Relaxed structures from a DFT study of a free-standing 0.72 nm thick (100) film of Cu (Fm-3m); 4 atomic layers, with 7.8 O atoms/nm² adsorbed in an ordered layer on the top face

They can include metastable forms, forms that only their symmetry keeps from distorting, and reference structures, such as a clean host or a free molecule. Many lattices were held, and may come from another functional.

A film (8 Cu and 1 O atoms), relaxed in PBEsol:
9
Lattice="2.5284 2.5284 0 -2.5284 2.5284 0 0 0 20.4" pbc="T T F"
Cu -1.385 1.409 7.657
Cu 1.144 1.409 7.654
Cu -0.123 0.146 9.382
Cu -0.122 2.674 9.383
Cu -1.39 1.412 11.141
Cu 1.138 1.412 11.178
Cu -0.13 0.149 13.032
Cu -0.13 2.677 13.021
O -1.394 1.413 13.733

A film (8 Cu and 1 O atoms), relaxed in PBEsol:
9
Lattice="2.5284 2.5284 0 -2.5284 2.5284 0 0 0 20.4" pbc="T T F"
Cu 1.231 1.271 7.576
Cu 1.231 3.8 7.573
Cu -0.033 2.535 9.303
Cu 2.495 2.535 9.303
Cu 1.231 1.271 11.062
Cu 1.231 3.8 11.1
Cu -0.033 2.535 12.952
Cu 2.495 2.535 12.952
O 1.231 1.271 13.659

A film (8 Cu and 1 O atoms), relaxed in r2SCAN:
9
Lattice="2.5284 2.5284 0 -2.5284 2.5284 0 0 0 20.4" pbc="T T F"
Cu 1.231 1.271 7.555
Cu 1.231 3.8 7.554
Cu -0.033 2.535 9.291
Cu 2.495 2.535 9.291
Cu 1.231 1.271 11.058
Cu 1.231 3.8 11.101
Cu -0.033 2.535 12.981
Cu 2.495 2.535 12.981
O 1.231 1.271 13.667
